Relaxed point defects in BeHg2Te3 (Cc)

Each is one defect in a periodic cell, named by the atoms that it adds and removes. Nearby atoms may have rearranged, and its site needn't be the most stable one. Unless it was free, the lattice is the bulk crystal's, which may come from another functional.

Hg in place of one Te atom (Be8Hg17Te23, charge +2), loosely relaxed in r2SCAN+rVV10:
48
Lattice="-6.2526 -6.6375 7.0711 -6.2526 6.6375 7.0711 -8.8703 -6.6375 -7.2346" pbc="T T T"
Te -8.85 -5.769 -4.768
Be -10.094 -7.639 -3.717
Hg -10.354 -3.722 -3.685
Te -10.15 -7.462 -1.24
Te -13.963 -10.277 -0.887
Te -13.681 -5.476 -0.873
Te -10.172 -3.586 -0.911
Be -11.356 -5.618 -0.145
Hg -7.46 -3.212 -0.125
Hg -11.418 -1.2 -0.136
Hg -3.763 -1.169 -0.061
Te -11.326 -5.734 2.338
Te -7.62 0.869 2.372
Te -11.464 -9.594 2.571
Hg -14.759 -7.582 2.597
Te -15.188 -3.008 2.583
Te -7.637 -2.971 2.671
Te -11.14 -1.105 2.666
Te -3.553 -1.095 2.759
Hg -12.513 -3.428 3.407
Be -8.839 -0.985 3.428
Hg -12.478 1.219 3.418
Hg -8.756 3.208 3.419
Be -12.302 -7.577 3.517
Hg -8.667 -5.435 3.456
Hg -16.62 -5.224 3.473
Hg -4.965 -3.385 3.506
Hg -5.01 1.181 3.481
Te -20.228 -7.466 5.84
Te -12.648 -7.48 5.892
Te -8.906 -0.845 5.925
Te -16.14 -5.592 6.172
Te -12.713 -3.601 6.194
Te -12.368 1.113 6.232
Te -8.937 3.016 6.221
Te -8.602 -5.509 6.276
Hg -6.248 -1.172 6.686
Hg -17.474 -3.196 6.804
Hg -10.03 -3.219 6.886
Hg -13.828 -1.156 6.927
Be -13.832 -5.614 6.964
Be -10.082 1.027 7.011
Hg -6.29 3.474 6.999
Be -6.331 -5.62 7.086
Te -10.154 0.839 9.494
Te -10.201 -2.949 9.735
Te -13.615 -1.121 9.762
Be -11.345 -0.99 10.631

Hg in place of one Te atom (Be8Hg17Te23, charge -2), relaxed in r2SCAN+rVV10:
48
Lattice="-6.2526 -6.6375 7.0711 -6.2526 6.6375 7.0711 -8.8703 -6.6375 -7.2346" pbc="T T T"
Te -8.855 -5.914 -4.808
Be -10.161 -7.581 -3.626
Te -10.188 -7.514 -1.17
Te -10.306 -3.705 -1.221
Te -6.236 -0.875 -0.977
Te -14.106 -10.035 -0.764
Te -13.799 -5.806 -0.705
Hg -11.225 -1.212 -0.358
Hg -14.836 -3.252 -0.311
Hg -7.787 -3.146 -0.17
Be -11.422 -5.615 -0.134
Hg -3.593 -1.189 0.032
Te -11.273 -5.736 2.384
Te -7.593 0.852 2.401
Te -11.358 -9.607 2.549
Te -15.198 -2.836 2.539
Te -11.151 -1.113 2.515
Hg -15.961 -9.885 2.564
Hg -16.218 -5.453 2.583
Te -7.597 -2.918 2.662
Te -3.58 -1.086 2.849
Hg -14.397 -7.545 2.995
Hg -12.557 -3.43 3.338
Hg -12.5 1.234 3.308
Hg -8.648 -5.366 3.43
Be -8.894 -0.994 3.386
Hg -8.774 3.141 3.493
Be -12.244 -7.62 3.674
Hg -4.931 -3.434 3.715
Hg -5.004 1.209 3.729
Te -20.192 -7.443 5.741
Te -16.06 -5.598 5.871
Te -9.141 -0.846 5.867
Te -12.721 -3.637 6.177
Te -12.503 1.227 6.151
Te -8.555 -5.463 6.289
Te -8.839 2.967 6.308
Hg -17.569 -3.392 6.662
Hg -13.789 -1.148 6.903
Be -13.88 -5.64 6.969
Be -6.215 -5.59 7.024
Be -10.251 1.059 6.989
Hg -10.093 -3.234 7.133
Hg -7.23 -1.038 7.962
Te -10.284 0.904 9.469
Te -13.683 -1.14 9.761
Te -10.153 -3.019 9.925
Be -11.388 -1.015 10.514

Hg in place of one Te atom (Be8Hg17Te23, charge -4), loosely relaxed in r2SCAN+rVV10:
48
Lattice="-6.2526 -6.6375 7.0711 -6.2526 6.6375 7.0711 -8.8703 -6.6375 -7.2346" pbc="T T T"
Te -9.109 -5.617 -4.898
Be -10.049 -7.529 -3.77
Te -10.203 -7.486 -1.235
Te -10.463 -3.758 -1.054
Te -6.255 -0.899 -1.013
Te -14.002 -10.073 -0.871
Te -13.871 -5.893 -0.615
Hg -11.239 -1.183 -0.264
Hg -14.732 -3.26 -0.073
Hg -7.857 -3.208 -0.092
Hg -3.545 -1.145 -0.139
Be -11.504 -5.694 -0.032
Hg -16.079 -8.829 1.26
Hg -16.804 -5.896 2.01
Te -11.125 -5.751 2.431
Te -7.624 0.871 2.422
Te -11.411 -9.597 2.464
Te -11.247 -1.12 2.576
Te -15.349 -3.036 2.696
Te -7.505 -2.768 2.692
Te -3.52 -0.949 2.732
Hg -14.334 -6.626 2.77
Hg -12.735 1.242 3.076
Hg -8.454 -5.29 3.255
Hg -12.647 -3.519 3.303
Be -8.982 -0.955 3.424
Hg -8.897 3.121 3.524
Be -12.392 -7.575 3.577
Hg -4.63 -3.326 3.658
Hg -14.627 -9.427 3.774
Hg -5.023 1.289 3.845
Te -20.221 -7.482 5.76
Te -15.997 -5.681 5.837
Te -8.978 -0.753 5.877
Te -12.6 1.21 5.97
Te -8.562 -5.395 6.161
Te -12.674 -3.663 6.193
Te -8.847 2.938 6.336
Hg -17.451 -3.43 6.527
Be -10.358 1.027 6.826
Hg -13.811 -1.181 6.862
Be -13.857 -5.66 6.992
Be -6.25 -5.57 6.974
Hg -10.003 -3.086 7.111
Te -10.776 0.903 9.298
Te -13.724 -1.233 9.752
Te -10.047 -3.025 9.957
Be -11.443 -1.144 10.514

Hg in place of one Te atom (Be8Hg17Te23, charge -1, atomic moments summing to 0.6 μB), relaxed in r2SCAN+rVV10:
48
Lattice="-6.2526 -6.6375 7.0711 -6.2526 6.6375 7.0711 -8.8703 -6.6375 -7.2346" pbc="T T T"
Te -8.882 -5.882 -4.806
Be -10.169 -7.58 -3.648
Te -10.203 -7.51 -1.184
Te -10.323 -3.693 -1.201
Te -6.316 -0.895 -1.009
Te -14.122 -10.058 -0.799
Te -13.796 -5.718 -0.774
Hg -14.889 -3.191 -0.3
Hg -11.209 -1.214 -0.274
Hg -7.79 -3.21 -0.155
Be -11.427 -5.62 -0.141
Hg -3.642 -1.2 0.003
Te -11.328 -5.748 2.38
Te -7.623 0.859 2.395
Te -15.185 -2.826 2.537
Hg -16.021 -9.856 2.613
Te -11.389 -9.608 2.551
Hg -16.172 -5.461 2.608
Te -11.132 -1.098 2.592
Te -7.625 -2.956 2.67
Te -3.598 -1.099 2.827
Hg -14.478 -7.588 3.094
Hg -12.543 1.236 3.33
Hg -8.679 -5.406 3.447
Hg -12.552 -3.416 3.36
Be -8.858 -1.003 3.43
Hg -8.764 3.17 3.489
Hg -5.017 1.204 3.616
Be -12.208 -7.629 3.657
Hg -4.947 -3.447 3.653
Te -20.171 -7.418 5.762
Te -16.1 -5.586 5.899
Te -9.054 -0.863 5.937
Te -12.735 -3.632 6.185
Te -12.471 1.196 6.17
Te -8.592 -5.482 6.291
Te -8.856 2.974 6.295
Hg -17.586 -3.362 6.675
Hg -13.816 -1.148 6.895
Be -13.906 -5.63 6.961
Be -6.247 -5.595 7.033
Be -10.211 1.04 7.009
Hg -10.107 -3.236 7.115
Hg -6.856 -1.037 7.741
Te -10.203 0.88 9.482
Te -13.656 -1.135 9.755
Te -10.134 -3.001 9.911
Be -11.35 -0.995 10.543

Hg in place of one Te atom (Be8Hg17Te23, charge -3, atomic moments summing to 0.6 μB), relaxed in r2SCAN+rVV10:
48
Lattice="-6.2526 -6.6375 7.0711 -6.2526 6.6375 7.0711 -8.8703 -6.6375 -7.2346" pbc="T T T"
Te -8.961 -5.807 -4.827
Be -10.12 -7.572 -3.662
Te -10.18 -7.502 -1.183
Te -10.309 -3.723 -1.11
Te -6.164 -0.866 -0.961
Te -14.024 -10.08 -0.801
Te -13.769 -5.751 -0.737
Hg -11.217 -1.179 -0.371
Hg -14.804 -3.209 -0.199
Hg -7.736 -3.134 -0.188
Be -11.419 -5.632 -0.095
Hg -3.528 -1.208 0.028
Hg -15.777 -7.906 0.625
Te -11.292 -5.715 2.403
Te -7.589 0.849 2.394
Hg -16.302 -5.671 2.469
Te -11.198 -1.093 2.499
Te -11.419 -9.603 2.561
Te -15.293 -2.946 2.603
Te -7.582 -2.881 2.66
Te -3.557 -1.08 2.85
Hg -16.068 -9.754 2.859
Hg -14.44 -7.542 3.252
Hg -12.627 -3.406 3.325
Hg -12.623 1.233 3.272
Hg -8.669 -5.311 3.407
Be -8.941 -0.978 3.371
Hg -8.853 3.1 3.47
Be -12.221 -7.587 3.68
Hg -4.886 -3.453 3.679
Hg -4.975 1.224 3.704
Te -20.206 -7.43 5.737
Te -9.046 -0.787 5.822
Te -15.985 -5.62 5.856
Te -12.504 1.207 6.116
Te -12.708 -3.626 6.177
Te -8.564 -5.44 6.271
Te -8.806 2.945 6.295
Hg -17.469 -3.428 6.69
Hg -13.807 -1.152 6.941
Be -10.248 1.045 6.928
Be -13.836 -5.655 6.984
Be -6.238 -5.571 7.018
Hg -10.046 -3.126 7.035
Te -10.366 0.868 9.397
Te -10.217 -2.996 9.849
Te -13.762 -1.141 9.79
Be -11.459 -1.024 10.501

Be in place of one Te atom (Be9Hg16Te23, charge +2), loosely relaxed in r2SCAN+rVV10:
48
Lattice="-6.2526 -6.6375 7.0711 -6.2526 6.6375 7.0711 -8.8703 -6.6375 -7.2346" pbc="T T T"
Te -8.849 -5.826 -4.701
Be -10.133 -7.637 -3.657
Hg -10.416 -3.901 -3.552
Te -10.211 -7.503 -1.172
Te -13.75 -5.422 -0.913
Te -14.012 -10.241 -0.771
Te -10.287 -3.599 -0.801
Hg -7.576 -3.305 -0.154
Hg -11.291 -1.001 -0.173
Be -11.431 -5.673 -0.12
Hg -15.133 -2.962 0.048
Hg -3.797 -1.334 0.049
Be -13.876 -6.044 1.425
Te -7.825 0.885 2.319
Te -11.667 -5.727 2.393
Te -11.536 -9.662 2.473
Hg -15.952 -6.402 2.467
Te -11.147 -1.139 2.647
Te -7.588 -2.949 2.679
Te -15.512 -3.182 2.777
Te -3.627 -1.09 2.877
Hg -5.157 1.205 3.003
Hg -12.842 -3.17 3.487
Be -8.861 -1.033 3.481
Hg -12.446 1.186 3.505
Hg -8.921 3.222 3.514
Hg -4.887 -3.493 3.615
Be -12.084 -7.713 3.67
Hg -8.354 -5.361 3.69
Te -16.063 -5.664 5.699
Te -20.217 -7.418 5.886
Te -12.658 -7.564 5.97
Te -8.929 -0.831 5.968
Te -12.727 -3.639 6.25
Te -12.388 1.062 6.296
Te -8.881 2.939 6.295
Te -8.684 -5.579 6.435
Hg -17.399 -3.419 6.584
Be -13.959 -5.654 6.894
Hg -10.038 -3.194 6.911
Hg -13.88 -1.202 6.971
Hg -6.345 -1.179 6.985
Be -10.129 1.005 7.145
Be -6.365 -5.614 7.159
Te -10.011 0.786 9.613
Te -10.205 -2.931 9.784
Te -13.696 -1.144 9.813
Be -11.399 -0.965 10.654

Be in place of one Te atom (Be9Hg16Te23, charge -2), relaxed in r2SCAN+rVV10:
48
Lattice="-6.2526 -6.6375 7.0711 -6.2526 6.6375 7.0711 -8.8703 -6.6375 -7.2346" pbc="T T T"
Te -8.755 -5.826 -4.877
Be -10.085 -7.599 -3.773
Hg -9.969 -3.954 -3.055
Te -10.074 -7.493 -1.234
Te -13.985 -10.144 -1.069
Be -11.166 -3.84 -1.122
Te -6.587 -1.117 -1.052
Te -13.271 -5.17 -0.913
Te -6.234 -5.187 -0.733
Hg -11.015 -1.571 -0.663
Hg -11.251 -9.813 -0.213
Hg -15.004 -2.96 -0.228
Hg -3.931 -1.146 -0.221
Hg -15.212 -7.84 -0.015
Be -11.12 -5.775 0.15
Hg -9.39 -4 0.433
Te -7.532 0.883 2.378
Te -7.668 -2.972 2.503
Te -11.045 -1.043 2.547
Te -11.449 -9.655 2.63
Te -11.381 -5.912 2.569
Te -15.159 -3.001 2.6
Te -14.959 -7.919 2.729
Te -3.545 -1.05 2.694
Hg -12.356 -3.358 3.313
Hg -4.918 -3.421 3.319
Hg -4.826 1.371 3.287
Hg -16.178 -5.481 3.376
Be -8.8 -0.998 3.429
Hg -8.738 3.222 3.38
Be -12.672 -7.72 3.579
Hg -8.652 -5.397 3.586
Hg -12.449 1.13 3.558
Te -20.164 -7.309 5.696
Te -8.814 -0.724 5.901
Te -12.664 -3.648 6.146
Te -16.18 -5.56 6.233
Te -8.828 3.076 6.229
Te -8.628 -5.45 6.375
Hg -13.568 -1.076 6.753
Be -13.828 -5.687 6.924
Be -6.263 -5.547 6.979
Hg -10.03 -3.063 7.005
Be -10.13 1.111 6.959
Te -10.022 0.871 9.446
Te -13.649 -1.07 9.667
Te -9.986 -2.796 9.779
Be -11.394 -0.949 10.491

Be in place of one Te atom (Be9Hg16Te23, charge -4), relaxed in r2SCAN+rVV10:
48
Lattice="-6.2526 -6.6375 7.0711 -6.2526 6.6375 7.0711 -8.8703 -6.6375 -7.2346" pbc="T T T"
Te -9.063 -5.691 -4.809
Be -10.12 -7.585 -3.735
Te -10.203 -7.477 -1.188
Te -14.097 -10.196 -1.006
Te -10.348 -3.729 -0.951
Te -13.763 -5.651 -0.83
Hg -11.248 -1.155 -0.316
Hg -11.43 -9.851 -0.171
Hg -7.721 -3.193 -0.157
Hg -14.997 -3.225 -0.13
Be -11.475 -5.642 -0.041
Hg -3.861 -1.207 -0.048
Hg -15.438 -7.883 0.56
Te -11.388 -5.742 2.424
Te -7.486 0.822 2.41
Te -11.166 -1.095 2.583
Te -11.535 -9.6 2.674
Be -14.517 -7.794 2.694
Te -15.383 -3.049 2.666
Te -7.511 -2.938 2.671
Te -3.576 -1.124 2.802
Hg -15.808 -5.979 3.151
Hg -15.879 -9.477 3.314
Hg -12.683 -3.377 3.306
Hg -12.72 1.17 3.284
Hg -8.759 -5.32 3.362
Be -8.85 -1.009 3.393
Hg -8.948 3.012 3.364
Be -12.599 -7.572 3.461
Hg -4.709 -3.637 3.507
Hg -4.831 1.273 3.627
Te -20.226 -7.51 5.755
Te -8.883 -0.82 5.849
Te -12.693 -7.488 5.917
Te -8.616 -5.541 6.241
Te -16.141 -5.43 6.191
Te -12.687 -3.62 6.188
Te -12.456 1.151 6.153
Te -8.907 2.996 6.25
Be -10.16 0.98 6.934
Be -13.877 -5.604 7.03
Be -6.271 -5.638 7.016
Hg -9.965 -3.158 6.976
Hg -13.832 -1.169 6.995
Te -10.072 0.703 9.383
Te -10.077 -2.968 9.793
Te -13.759 -1.165 9.829
Be -11.418 -1.052 10.457

Be in place of one Te atom (Be9Hg16Te23, charge +1, atomic moments summing to 0.6 μB), relaxed in r2SCAN+rVV10:
48
Lattice="-6.2526 -6.6375 7.0711 -6.2526 6.6375 7.0711 -8.8703 -6.6375 -7.2346" pbc="T T T"
Te -8.864 -5.915 -4.761
Hg -10.153 -3.589 -3.939
Be -10.2 -7.644 -3.665
Te -10.22 -7.555 -1.207
Te -10.299 -3.69 -1.054
Te -13.86 -5.776 -0.852
Te -14.212 -10.071 -0.778
Hg -11.266 -1.174 -0.28
Be -11.502 -5.691 -0.236
Hg -7.666 -3.342 -0.158
Hg -3.763 -1.299 -0.027
Hg -15.298 -8.228 1.417
Be -13.995 -5.998 1.529
Te -11.67 -5.751 2.334
Te -7.775 0.875 2.339
Te -11.547 -9.659 2.478
Te -15.299 -2.993 2.51
Te -11.102 -1.117 2.587
Te -7.659 -2.96 2.66
Te -3.655 -1.151 2.834
Hg -15.996 -5.792 2.86
Hg -5.106 1.17 3.139
Hg -12.502 1.156 3.438
Hg -12.672 -3.218 3.483
Hg -8.913 3.208 3.471
Be -12.139 -7.7 3.648
Hg -4.987 -3.518 3.617
Be -8.864 -1.01 3.554
Hg -8.371 -5.385 3.722
Te -20.195 -7.418 5.789
Te -16.12 -5.598 5.83
Te -12.691 -7.58 5.967
Te -8.682 -0.795 6.03
Te -12.688 -3.649 6.235
Te -12.376 1.074 6.246
Te -8.873 2.95 6.263
Te -8.677 -5.531 6.461
Hg -17.683 -3.386 6.555
Be -13.934 -5.646 6.907
Hg -9.989 -3.041 6.897
Hg -13.862 -1.199 6.898
Hg -6.081 3.446 6.878
Be -10.08 0.945 7.036
Be -6.295 -5.608 7.082
Te -10.04 0.835 9.557
Te -10.241 -2.97 9.793
Te -13.702 -1.131 9.762
Be -11.377 -0.957 10.57

Be in place of one Te atom (Be9Hg16Te23, charge -1, atomic moments summing to 0.6 μB), relaxed in r2SCAN+rVV10:
48
Lattice="-6.2526 -6.6375 7.0711 -6.2526 6.6375 7.0711 -8.8703 -6.6375 -7.2346" pbc="T T T"
Te -8.922 -5.662 -4.699
Be -10.11 -7.586 -3.705
Hg -10.034 -3.339 -3.216
Te -10.049 -7.567 -1.204
Be -11.106 -3.844 -1.142
Te -6.602 -1.125 -1.086
Te -13.994 -10.197 -1.04
Te -13.18 -5.132 -0.933
Te -6.237 -5.223 -0.767
Hg -10.935 -1.567 -0.641
Hg -15.007 -2.988 -0.212
Hg -3.97 -1.216 -0.183
Be -15.137 -12.196 -0.145
Hg -11.301 -9.822 -0.139
Be -11.055 -5.808 0.114
Hg -9.169 -4.116 0.2
Te -7.544 0.868 2.371
Te -11.316 -5.87 2.536
Te -7.702 -3.005 2.486
Te -11.083 -1.066 2.475
Te -14.896 -7.722 2.642
Te -15.154 -2.949 2.608
Te -11.448 -9.683 2.67
Te -3.556 -1.102 2.718
Hg -12.378 -3.373 3.321
Hg -5.002 -3.43 3.329
Hg -4.845 1.288 3.314
Hg -16.273 -5.373 3.423
Be -8.83 -1.015 3.364
Hg -8.72 3.214 3.382
Be -12.6 -7.693 3.548
Hg -12.537 1.097 3.499
Hg -8.646 -5.417 3.596
Te -20.113 -7.321 5.799
Te -8.894 -0.752 5.867
Te -12.624 -3.669 6.147
Te -16.163 -5.538 6.247
Te -8.817 3.045 6.233
Te -8.605 -5.544 6.383
Hg -13.53 -1.117 6.795
Be -13.807 -5.689 6.92
Hg -9.957 -3.156 6.945
Be -10.135 1.11 6.992
Hg -6.461 -1.317 7.145
Te -10.045 0.87 9.479
Te -13.608 -1.085 9.703
Te -10.059 -2.848 9.757
Be -11.367 -0.945 10.578

Be in place of one Te atom (Be9Hg16Te23, charge -3, atomic moments summing to 0.6 μB), relaxed in r2SCAN+rVV10:
48
Lattice="-6.2526 -6.6375 7.0711 -6.2526 6.6375 7.0711 -8.8703 -6.6375 -7.2346" pbc="T T T"
Te -9.01 -5.817 -4.811
Be -10.181 -7.634 -3.708
Te -10.224 -7.502 -1.192
Te -14.164 -10.147 -0.957
Te -10.35 -3.733 -0.981
Te -13.796 -5.698 -0.859
Hg -11.285 -1.168 -0.397
Hg -11.478 -9.872 -0.22
Hg -14.974 -3.251 -0.203
Be -11.504 -5.66 -0.083
Hg -7.746 -3.192 -0.099
Hg -3.796 -1.2 -0.035
Hg -15.69 -7.788 0.521
Te -11.419 -5.747 2.407
Te -7.568 0.886 2.434
Be -14.613 -7.882 2.521
Te -11.147 -1.076 2.517
Te -11.574 -9.558 2.648
Te -15.323 -3.032 2.614
Te -7.573 -2.969 2.713
Te -3.639 -1.142 2.808
Hg -15.35 -5.869 3.246
Hg -15.614 -9.716 3.325
Hg -12.607 -3.323 3.317
Hg -12.644 1.173 3.296
Hg -8.77 -5.398 3.397
Be -8.867 -0.998 3.392
Hg -8.932 3.154 3.4
Be -12.686 -7.537 3.511
Hg -4.773 -3.671 3.545
Hg -4.875 1.299 3.582
Te -20.246 -7.497 5.74
Te -9.002 -0.829 5.849
Te -12.709 -7.485 5.972
Te -16.167 -5.44 6.141
Te -12.699 -3.629 6.186
Te -12.463 1.184 6.173
Te -8.631 -5.519 6.262
Te -8.915 2.993 6.255
Hg -13.823 -1.16 6.917
Be -13.92 -5.595 7.043
Be -6.281 -5.629 7.017
Be -10.181 1.002 7.003
Hg -10.017 -3.171 7.08
Te -9.944 0.727 9.45
Te -13.68 -1.147 9.765
Te -9.967 -2.958 9.868
Be -11.335 -1.03 10.458
